Relaxed structures: Fm-3m Rb2Se(110) on P-43m Cu3TaS4(110)

1 cell of Rb2Se(110) on 1 of Cu3TaS4(110), with [1-10] along [001]; the film is strained by −3.6% and −3.6% in the plane and +3.6% along its normal. The learned potential PET-MAD placed the film on the substrate, for up to three pairs of terminations. DFT then relaxed up to 6 Å on each side of the interface, with the rest of the substrate held and the rest of the film rigid, and the same atoms of each slab alone.

The interface (15 Cu, 14 Rb, 20 S, 7 Se and 5 Ta atoms), relaxed in r2SCAN+rVV10:
61
Lattice="5.4481 0 0 0 7.7047 0 0 0 51.84" pbc="T T F"
S 4.171 4.212 6.67
Cu 2.97 6 7.121
S 1.366 2.035 8.529
Ta 2.741 3.852 8.485
Cu 0.016 3.923 8.584
S 1.402 5.798 8.671
Cu 2.653 1.918 10.446
S 4.036 3.804 10.401
Cu 2.778 5.724 10.522
S 4.054 7.703 10.52
Cu 0 0 12.4
Ta 2.724 0 12.4
S 1.391 1.885 12.4
S 1.391 5.819 12.4
S 4.057 0 14.285
Cu 2.724 1.926 14.326
Cu 2.724 5.779 14.326
S 4.057 3.852 14.367
S 1.391 1.967 16.252
Cu 0 3.852 16.252
Ta 2.724 3.852 16.252
S 1.391 5.738 16.252
S 4.057 3.852 18.138
S 4.057 0 18.219
Cu 2.724 1.926 18.178
Cu 2.724 5.779 18.178
Cu 0 0 20.105
Ta 2.724 0 20.105
S 1.391 1.885 20.105
S 1.391 5.819 20.105
S 4.059 0.024 21.988
Cu 2.746 1.975 21.971
S 4.05 3.906 22.078
Cu 2.718 5.808 22.09
S 1.343 1.999 23.802
Cu 0.024 3.899 23.919
Ta 2.737 3.801 23.983
S 1.504 5.768 24.104
S 4.094 3.739 25.819
Cu 3.038 5.769 25.833
Rb 0.664 1.223 26.912
Se 3.367 7.095 27.68
Rb 0.627 5.111 27.874
Rb 3.384 1.175 30.46
Se 0.661 3.113 30.512
Rb 3.378 5.091 30.584
Rb 0.657 1.259 33.421
Rb 0.662 5.002 33.422
Se 3.384 6.982 33.421
Se 0.66 3.13 36.349
Rb 3.386 1.149 36.351
Rb 3.382 5.111 36.35
Rb 0.657 1.259 39.279
Rb 0.662 5.002 39.279
Se 3.384 6.982 39.278
Rb 3.38 1.154 42.157
Rb 3.378 5.11 42.156
Se 0.652 3.133 42.293
Se 3.373 6.986 44.965
Rb 0.652 1.182 45.164
Rb 0.656 5.089 45.16

The strained slab of Fm-3m Rb2Se(110) alone (14 Rb and 7 Se atoms), relaxed in r2SCAN+rVV10:
21
Lattice="5.4481 0 0 0 7.7047 0 0 0 30.72" pbc="T T F"
Rb 0.651 1.201 6.549
Rb 0.654 5.118 6.549
Se 3.371 7.012 6.742
Se 0.66 3.155 9.426
Rb 3.382 5.126 9.541
Rb 3.387 1.181 9.556
Rb 0.662 1.269 12.428
Rb 0.667 5.012 12.428
Se 3.389 6.992 12.427
Rb 3.391 1.16 15.357
Se 0.665 3.14 15.356
Rb 3.386 5.122 15.356
Rb 0.662 1.269 18.285
Rb 0.667 5.012 18.286
Se 3.389 6.992 18.285
Rb 3.385 1.164 21.163
Rb 3.383 5.12 21.163
Se 0.656 3.143 21.3
Se 3.378 6.997 23.971
Rb 0.657 1.193 24.171
Rb 0.661 5.1 24.166
